Relaxed structures: I-42d CuAlSe2(103) on Fm-3m Rb2Se(111)

2 cells of CuAlSe2(103) on 4 of Rb2Se(111), with [010] along [10-1]; the film is strained by +1.4% and −2.2% in the plane and +0.1% along its normal. The learned potential PET-MAD placed the film on the substrate, for up to three pairs of terminations. DFT then relaxed up to 6 Å on each side of the interface, with the rest of the substrate held and the rest of the film rigid, and the same atoms of each slab alone.

The interface (32 Al, 32 Cu, 32 Rb and 80 Se atoms), relaxed in r2SCAN+rVV10:
176
Lattice="5.6517 0 0 0 19.578 0 0 0 56" pbc="T T F"
Rb 5.649 3.27 6.619
Rb 2.823 8.164 6.619
Rb 5.649 13.059 6.619
Rb 2.823 17.953 6.619
Se 5.649 0.01 7.791
Se 2.823 4.905 7.791
Se 5.649 9.799 7.791
Se 2.823 14.694 7.791
Rb 2.827 1.638 8.998
Rb 0.001 6.532 8.998
Rb 2.827 11.427 8.998
Rb 0.001 16.321 8.998
Rb 0 0 11.293
Rb 2.826 4.894 11.293
Rb 0 9.789 11.293
Rb 2.826 14.683 11.293
Se 2.826 1.631 12.447
Se 0 6.526 12.447
Se 2.826 11.421 12.447
Se 0 16.315 12.447
Rb 0 3.263 13.601
Rb 2.826 8.158 13.601
Rb 0 13.052 13.601
Rb 2.826 17.947 13.601
Rb 2.826 1.631 15.908
Rb 0 6.526 15.908
Rb 2.826 11.421 15.908
Rb 0 16.315 15.908
Se 0 3.263 17.062
Se 2.826 8.158 17.062
Se 0 13.052 17.062
Se 2.826 17.947 17.062
Rb 0 0 18.215
Rb 2.826 4.894 18.215
Rb 0 9.789 18.215
Rb 2.826 14.683 18.215
Rb 5.643 3.215 20.427
Rb 5.583 13.346 20.51
Rb 2.756 17.894 20.484
Rb 2.782 7.997 21.087
Se 5.568 10.185 21.619
Se 5.579 19.522 21.552
Se 2.731 14.786 21.706
Se 2.839 4.645 21.76
Rb 2.757 1.327 22.638
Rb 5.522 16.439 23.065
Rb 2.756 11.818 23.252
Cu 5.535 9.266 23.619
Rb 0.075 4.865 23.774
Se 2.618 18.052 25.051
Se 0.144 7.881 25.368
Se 5.549 11.996 25.617
Se 2.779 2.249 25.797
Cu 0.939 9.964 26.114
Cu 3.823 0.139 26.234
Se 0.176 15.74 26.549
Se 2.783 5.995 26.625
Cu 3.936 17.096 26.708
Al 1.498 17.684 27.084
Al 3.6 3.896 27.16
Al 4.306 7.799 27.152
Al 0.612 13.481 27.253
Se 2.906 9.741 27.563
Se 0.088 19.565 27.638
Cu 4.575 11.611 27.794
Cu 1.71 1.898 27.873
Se 2.779 13.399 28.31
Se 5.631 3.646 28.377
Cu 4.449 15.207 28.521
Cu 1.585 5.509 28.629
Se 0.039 7.366 29.123
Se 2.89 17.163 29.085
Al 1.492 9.245 29.446
Al 4.304 19.069 29.493
Se 2.868 1.369 29.916
Se 0.052 11.14 29.89
Al 4.303 3.249 30.315
Al 1.489 13.026 30.283
Se 2.863 5.12 30.665
Se 0.037 14.909 30.665
Cu 4.308 7.006 31.045
Cu 1.482 16.795 31.045
Se 2.846 8.878 31.422
Se 0.02 18.667 31.422
Cu 1.475 0.961 31.808
Cu 4.301 10.75 31.808
Se 0.036 2.852 32.182
Se 2.862 12.641 32.182
Al 1.466 4.721 32.573
Al 4.292 14.51 32.573
Se 0.052 6.603 32.963
Se 2.878 16.392 32.963
Al 1.468 8.488 33.34
Al 4.293 18.277 33.34
Se 2.863 0.568 33.734
Se 0.037 10.357 33.734
Cu 4.308 2.454 34.114
Cu 1.482 12.243 34.114
Se 2.846 4.326 34.491
Se 0.02 14.115 34.491
Cu 4.301 6.197 34.877
Cu 1.475 15.986 34.877
Se 2.862 8.088 35.251
Se 0.036 17.877 35.251
Al 1.466 0.168 35.642
Al 4.292 9.957 35.642
Se 0.052 2.05 36.031
Se 2.878 11.839 36.031
Al 1.468 3.935 36.409
Al 4.293 13.724 36.409
Se 0.037 5.804 36.803
Se 2.863 15.593 36.803
Cu 1.482 7.69 37.183
Cu 4.308 17.479 37.183
Se 0.02 9.562 37.56
Se 2.846 19.351 37.56
Cu 4.301 1.645 37.946
Cu 1.475 11.434 37.946
Se 2.862 3.536 38.32
Se 0.036 13.325 38.32
Al 4.292 5.405 38.711
Al 1.466 15.194 38.711
Se 2.878 7.287 39.1
Se 0.052 17.076 39.1
Al 4.293 9.172 39.478
Al 1.468 18.961 39.478
Se 0.037 1.252 39.872
Se 2.863 11.041 39.872
Cu 1.482 3.138 40.252
Cu 4.308 12.927 40.252
Se 0.02 5.01 40.629
Se 2.846 14.799 40.629
Cu 1.475 6.882 41.014
Cu 4.301 16.671 41.014
Se 0.036 8.772 41.389
Se 2.862 18.561 41.389
Al 4.292 0.852 41.78
Al 1.466 10.641 41.78
Se 2.878 2.735 42.169
Se 0.052 12.524 42.169
Al 4.293 4.619 42.547
Al 1.468 14.409 42.547
Se 2.863 6.489 42.941
Se 0.037 16.278 42.941
Cu 4.308 8.374 43.321
Cu 1.482 18.163 43.321
Se 0.02 0.457 43.697
Se 2.846 10.246 43.697
Cu 1.474 2.318 44.172
Cu 4.3 12.107 44.172
Se 0.051 4.247 44.465
Se 2.877 14.036 44.465
Al 1.509 6.108 44.851
Al 4.335 15.897 44.851
Se 0.039 7.956 45.224
Se 2.865 17.745 45.224
Al 4.322 -0.001 45.66
Al 1.496 9.788 45.66
Se 3.022 2.027 45.978
Se 0.196 11.816 45.978
Cu 4.497 3.91 46.544
Cu 1.671 13.699 46.544
Se 2.839 5.744 46.785
Se 0.013 15.533 46.785
Al 1.068 1.774 47.242
Al 3.894 11.563 47.242
Cu 4.616 7.461 47.339
Cu 1.79 17.25 47.339
Se 2.926 9.476 47.514
Se 0.1 19.265 47.514
Al 0.905 5.652 48.213
Al 3.731 15.441 48.213
Se 0.079 3.436 48.551
Se 2.905 13.225 48.551
Se 0.003 7.294 49.414
Se 2.829 17.083 49.414

The strained slab of I-42d CuAlSe2(103) alone (32 Al, 32 Cu and 64 Se atoms), relaxed in r2SCAN+rVV10:
128
Lattice="5.6517 0 0 0 19.578 0 0 0 38.4" pbc="T T F"
Se 5.294 8.144 6.992
Se 2.466 17.931 6.99
Se 2.757 2.036 7.598
Se 5.582 11.827 7.598
Cu 1.228 6.853 7.864
Cu 4.055 16.644 7.864
Cu 0.982 9.728 8.153
Cu 3.808 19.514 8.152
Al 3.716 3.579 8.944
Se 2.95 5.823 8.89
Al 0.891 13.368 8.944
Se 0.123 15.612 8.891
Al 4.377 7.789 9.109
Al 1.551 17.578 9.108
Se 2.897 9.665 9.572
Se 0.07 19.454 9.572
Cu 1.784 1.769 9.744
Cu 4.611 11.558 9.743
Se 5.649 3.535 10.33
Se 2.823 13.323 10.33
Cu 1.411 5.491 10.712
Cu 4.236 15.28 10.713
Se 0.011 7.393 11.126
Se 2.836 17.182 11.126
Al 1.483 9.251 11.461
Al 4.309 19.04 11.461
Se 2.848 1.342 11.874
Se 0.022 11.131 11.874
Al 4.281 3.218 12.283
Al 1.456 13.008 12.283
Se 2.841 5.099 12.659
Se 0.015 14.888 12.659
Cu 4.286 6.985 13.039
Cu 1.46 16.774 13.039
Se 2.824 8.857 13.416
Se 5.65 18.646 13.416
Cu 1.453 0.94 13.802
Cu 4.278 10.729 13.802
Se 0.014 2.831 14.176
Se 2.84 12.62 14.176
Al 1.444 4.7 14.567
Al 4.27 14.489 14.567
Se 0.03 6.582 14.957
Se 2.856 16.371 14.957
Al 1.445 8.467 15.334
Al 4.271 18.256 15.334
Se 2.841 0.547 15.728
Se 0.015 10.336 15.728
Cu 4.286 2.433 16.108
Cu 1.46 12.222 16.108
Se 2.824 4.305 16.485
Se 5.65 14.094 16.485
Cu 4.278 6.177 16.87
Cu 1.453 15.966 16.87
Se 2.84 8.067 17.245
Se 0.014 17.856 17.245
Al 1.444 0.147 17.636
Al 4.27 9.936 17.636
Se 0.03 2.03 18.025
Se 2.856 11.819 18.025
Al 1.445 3.915 18.403
Al 4.271 13.704 18.403
Se 0.015 5.784 18.797
Se 2.841 15.573 18.797
Cu 1.46 7.67 19.177
Cu 4.286 17.459 19.177
Se 5.65 9.542 19.554
Se 2.824 19.331 19.554
Cu 4.278 1.624 19.939
Cu 1.453 11.413 19.939
Se 2.84 3.515 20.314
Se 0.014 13.304 20.314
Al 4.27 5.384 20.704
Al 1.444 15.173 20.704
Se 2.856 7.266 21.094
Se 0.03 17.055 21.094
Al 4.271 9.151 21.472
Al 1.445 18.94 21.472
Se 0.015 1.231 21.866
Se 2.841 11.02 21.866
Cu 1.46 3.117 22.246
Cu 4.286 12.906 22.246
Se 5.65 4.989 22.622
Se 2.824 14.778 22.622
Cu 1.453 6.861 23.008
Cu 4.278 16.65 23.008
Se 0.014 8.752 23.383
Se 2.84 18.541 23.383
Al 4.27 0.832 23.773
Al 1.444 10.621 23.773
Se 2.856 2.714 24.163
Se 0.03 12.503 24.163
Al 4.271 4.599 24.541
Al 1.445 14.388 24.541
Se 2.841 6.468 24.934
Se 0.015 16.257 24.934
Cu 4.286 8.354 25.314
Cu 1.46 18.143 25.314
Se 5.65 0.437 25.691
Se 2.824 10.226 25.691
Cu 1.452 2.297 26.166
Cu 4.277 12.086 26.166
Se 0.029 4.226 26.459
Se 2.855 14.015 26.459
Al 1.487 6.087 26.845
Al 4.313 15.876 26.845
Se 0.017 7.935 27.218
Se 2.843 17.724 27.218
Al 1.474 9.767 27.654
Al 4.3 19.556 27.654
Se 3 2.006 27.972
Se 0.174 11.795 27.972
Cu 4.475 3.889 28.538
Cu 1.649 13.678 28.538
Se 2.817 5.723 28.778
Se 5.643 15.512 28.778
Al 1.046 1.753 29.236
Al 3.871 11.542 29.236
Cu 4.594 7.441 29.333
Cu 1.768 17.23 29.333
Se 2.904 9.455 29.507
Se 0.078 19.244 29.507
Al 0.883 5.632 30.207
Al 3.709 15.421 30.207
Se 0.056 3.416 30.545
Se 2.882 13.205 30.545
Se 5.633 7.273 31.408
Se 2.807 17.062 31.408

The interface (32 Al, 32 Cu, 32 Rb and 80 Se atoms), relaxed in r2SCAN+rVV10:
176
Lattice="5.6517 0 0 0 19.578 0 0 0 56" pbc="T T F"
Rb 5.649 3.27 6.629
Rb 2.823 8.164 6.629
Rb 5.649 13.059 6.629
Rb 2.823 17.953 6.629
Se 5.649 0.01 7.801
Se 2.823 4.905 7.801
Se 5.649 9.799 7.801
Se 2.823 14.694 7.801
Rb 2.827 1.638 9.008
Rb 0.001 6.532 9.008
Rb 2.827 11.427 9.008
Rb 0.001 16.321 9.008
Rb 0 0 11.303
Rb 2.826 4.894 11.303
Rb 0 9.789 11.303
Rb 2.826 14.683 11.303
Se 2.826 1.631 12.457
Se 0 6.526 12.457
Se 2.826 11.421 12.457
Se 0 16.315 12.457
Rb 0 3.263 13.611
Rb 2.826 8.158 13.611
Rb 0 13.052 13.611
Rb 2.826 17.947 13.611
Rb 2.826 1.631 15.918
Rb 0 6.526 15.918
Rb 2.826 11.421 15.918
Rb 0 16.315 15.918
Se 0 3.263 17.072
Se 2.826 8.158 17.072
Se 0 13.052 17.072
Se 2.826 17.947 17.072
Rb 0 0 18.225
Rb 2.826 4.894 18.225
Rb 0 9.789 18.225
Rb 2.826 14.683 18.225
Rb 2.868 17.905 20.515
Rb 0.006 3.31 20.563
Rb 2.758 8.201 20.616
Rb 5.629 13.073 20.653
Se 2.806 4.949 21.63
Se 0.039 19.554 21.609
Se 2.837 14.732 21.665
Se 5.57 9.779 21.841
Rb 2.861 1.595 22.607
Rb 2.725 11.495 23.069
Rb 0.139 16.403 23.11
Rb 5.545 6.434 23.189
Se 1.983 3.989 24.903
Se 4.736 13.648 24.92
Se 5.021 9.818 25.601
Se 2.056 0.073 25.768
Al 2.652 2.361 26.339
Al 5.606 12.039 26.251
Se 2.114 15.931 26.826
Se 4.976 6.155 26.867
Cu 0.928 4.139 27.025
Cu 3.748 13.891 27.035
Al 3.002 18.063 27.207
Al 0.072 8.349 27.347
Se 4.771 2.418 27.529
Se 2.016 12.124 27.533
Cu 3.865 10.269 27.707
Cu 0.843 0.66 27.767
Se 2.254 8.486 28.311
Se 5.051 18.281 28.335
Al 3.492 6.445 28.686
Al 0.663 16.228 28.683
Se 2.021 4.631 29.15
Se 4.856 14.403 29.127
Al 3.498 2.779 29.495
Al 0.702 12.555 29.473
Se 2.039 0.906 29.878
Se 4.882 10.711 29.885
Cu 0.669 8.767 30.092
Cu 3.494 18.559 30.132
Se 4.845 6.919 30.647
Se 2.014 16.705 30.635
Cu 0.637 5.043 31.033
Cu 3.463 14.832 31.033
Se 4.85 3.153 31.407
Se 2.024 12.942 31.407
Al 0.629 1.284 31.798
Al 3.455 11.073 31.798
Se 2.04 9.19 32.188
Se 4.866 18.979 32.188
Al 3.456 7.305 32.565
Al 0.63 17.094 32.565
Se 2.025 5.436 32.959
Se 4.851 15.225 32.959
Cu 3.47 3.55 33.339
Cu 0.644 13.339 33.339
Se 2.009 1.678 33.716
Se 4.834 11.467 33.716
Cu 0.637 9.596 34.101
Cu 3.463 19.385 34.101
Se 4.85 7.705 34.476
Se 2.024 17.494 34.476
Al 0.629 5.836 34.867
Al 3.455 15.625 34.867
Se 4.866 3.954 35.256
Se 2.04 13.743 35.256
Al 0.63 2.069 35.634
Al 3.456 11.858 35.634
Se 4.851 0.2 36.028
Se 2.025 9.989 36.028
Cu 3.47 8.103 36.408
Cu 0.644 17.892 36.408
Se 2.009 6.231 36.785
Se 4.834 16.02 36.785
Cu 3.463 4.359 37.17
Cu 0.637 14.148 37.17
Se 2.024 2.469 37.545
Se 4.85 12.258 37.545
Al 3.455 0.599 37.935
Al 0.629 10.389 37.935
Se 4.866 8.506 38.325
Se 2.04 18.295 38.325
Al 0.63 6.621 38.703
Al 3.456 16.41 38.703
Se 4.851 4.752 39.096
Se 2.025 14.541 39.096
Cu 0.644 2.866 39.477
Cu 3.47 12.655 39.477
Se 4.834 0.994 39.853
Se 2.009 10.783 39.853
Cu 3.463 8.912 40.239
Cu 0.637 18.701 40.239
Se 2.024 7.021 40.614
Se 4.85 16.81 40.614
Al 3.455 5.152 41.004
Al 0.629 14.941 41.004
Se 2.04 3.27 41.394
Se 4.866 13.059 41.394
Al 3.456 1.385 41.772
Al 0.63 11.174 41.772
Se 4.851 9.305 42.165
Se 2.025 19.094 42.165
Cu 0.644 7.419 42.545
Cu 3.47 17.208 42.545
Se 4.834 5.547 42.922
Se 2.009 15.336 42.922
Cu 0.637 3.675 43.308
Cu 3.463 13.464 43.308
Se 4.85 1.784 43.683
Se 2.024 11.573 43.683
Al 3.455 9.704 44.073
Al 0.629 19.493 44.073
Se 2.034 7.822 44.475
Se 4.86 17.611 44.475
Al 3.491 5.943 44.87
Al 0.665 15.732 44.87
Se 2.02 4.085 45.215
Se 4.846 13.874 45.215
Cu 3.414 2.185 45.637
Cu 0.588 11.974 45.637
Se 2.013 0.229 46.007
Se 4.839 10.018 46.007
Cu 0.969 8.283 46.598
Cu 3.795 18.072 46.598
Se 4.907 6.366 46.749
Se 2.081 16.155 46.749
Al 0.721 4.479 47.226
Al 3.546 14.268 47.226
Al 0.099 0.26 47.412
Al 2.925 10.049 47.412
Se 4.971 2.498 47.452
Se 2.145 12.287 47.452
Cu 3.01 6.363 48.185
Cu 0.184 16.152 48.185
Cu 3.258 3.647 48.386
Cu 0.433 13.436 48.386
Se 1.975 8.483 48.733
Se 4.801 18.272 48.733
Se 1.634 4.828 49.353
Se 4.46 14.617 49.353

The strained slab of I-42d CuAlSe2(103) alone (32 Al, 32 Cu and 64 Se atoms), relaxed in r2SCAN+rVV10:
128
Lattice="5.6517 0 0 0 19.578 0 0 0 38.4" pbc="T T F"
Se 1.95 3.958 6.969
Se 4.78 13.752 6.971
Se 4.88 9.902 7.849
Se 2.053 0.11 7.85
Al 2.861 2.337 8.2
Al 0.039 12.129 8.199
Se 4.905 6.139 8.876
Se 2.08 15.928 8.875
Cu 0.957 4.159 9.066
Cu 3.78 13.948 9.066
Al 0.207 8.238 9.165
Al 3.036 18.025 9.164
Se 4.818 2.422 9.603
Se 1.994 12.209 9.604
Cu 0.799 0.579 9.851
Cu 3.628 10.362 9.852
Se 2.175 8.474 10.421
Se 5.002 18.264 10.421
Al 3.475 6.441 10.739
Al 0.65 16.23 10.74
Se 2.011 4.617 11.191
Se 4.837 14.407 11.191
Al 3.491 2.766 11.55
Al 0.666 12.556 11.549
Se 2.027 0.903 11.935
Se 4.853 10.693 11.935
Cu 3.478 18.566 12.25
Cu 0.651 8.777 12.25
Se 4.822 6.915 12.697
Se 1.997 16.704 12.698
Cu 0.629 5.044 13.093
Cu 3.455 14.833 13.093
Se 4.842 3.154 13.468
Se 2.016 12.943 13.468
Al 0.621 1.285 13.858
Al 3.447 11.074 13.858
Se 2.032 9.191 14.248
Se 4.858 18.98 14.248
Al 3.448 7.306 14.626
Al 0.622 17.096 14.626
Se 2.018 5.437 15.019
Se 4.843 15.226 15.019
Cu 3.462 3.551 15.399
Cu 0.636 13.341 15.399
Se 2.001 1.679 15.776
Se 4.826 11.468 15.776
Cu 0.629 9.597 16.162
Cu 3.455 19.386 16.162
Se 4.842 7.706 16.536
Se 2.016 17.495 16.536
Al 0.621 5.837 16.927
Al 3.447 15.626 16.927
Se 4.858 3.955 17.317
Se 2.032 13.744 17.317
Al 0.622 2.07 17.695
Al 3.448 11.859 17.695
Se 4.843 0.201 18.088
Se 2.018 9.99 18.088
Cu 3.462 8.104 18.468
Cu 0.636 17.893 18.468
Se 2.001 6.232 18.845
Se 4.826 16.021 18.845
Cu 3.455 4.36 19.231
Cu 0.629 14.149 19.231
Se 2.016 2.47 19.605
Se 4.842 12.259 19.605
Al 3.447 0.601 19.996
Al 0.621 10.39 19.996
Se 4.858 8.507 20.386
Se 2.032 18.296 20.386
Al 0.622 6.622 20.763
Al 3.448 16.411 20.763
Se 4.843 4.753 21.157
Se 2.018 14.542 21.157
Cu 0.636 2.867 21.537
Cu 3.462 12.656 21.537
Se 4.826 0.995 21.914
Se 2.001 10.784 21.914
Cu 3.455 8.913 22.3
Cu 0.629 18.702 22.3
Se 2.016 7.022 22.674
Se 4.842 16.811 22.674
Al 3.447 5.153 23.065
Al 0.621 14.942 23.065
Se 2.032 3.271 23.454
Se 4.858 13.06 23.454
Al 3.448 1.386 23.832
Al 0.622 11.175 23.832
Se 4.843 9.306 24.226
Se 2.018 19.095 24.226
Cu 0.636 7.42 24.606
Cu 3.462 17.209 24.606
Se 4.826 5.548 24.983
Se 2.001 15.337 24.983
Cu 0.629 3.676 25.369
Cu 3.455 13.465 25.369
Se 4.842 1.786 25.743
Se 2.016 11.574 25.743
Al 3.447 9.705 26.134
Al 0.621 19.494 26.134
Se 2.026 7.823 26.536
Se 4.852 17.612 26.536
Al 3.483 5.944 26.931
Al 0.657 15.733 26.931
Se 2.012 4.086 27.275
Se 4.838 13.875 27.275
Cu 3.406 2.186 27.697
Cu 0.58 11.975 27.697
Se 2.005 0.23 28.068
Se 4.831 10.019 28.068
Cu 0.961 8.284 28.659
Cu 3.787 18.073 28.659
Se 4.899 6.367 28.81
Se 2.074 16.156 28.81
Al 0.713 4.48 29.287
Al 3.538 14.269 29.287
Al 0.091 0.261 29.473
Se 4.963 2.499 29.512
Al 2.917 10.05 29.473
Se 2.137 12.288 29.512
Cu 3.002 6.364 30.245
Cu 0.176 16.153 30.245
Cu 3.251 3.648 30.446
Cu 0.425 13.437 30.446
Se 1.967 8.484 30.794
Se 4.793 18.273 30.794
Se 1.626 4.829 31.413
Se 4.452 14.618 31.413
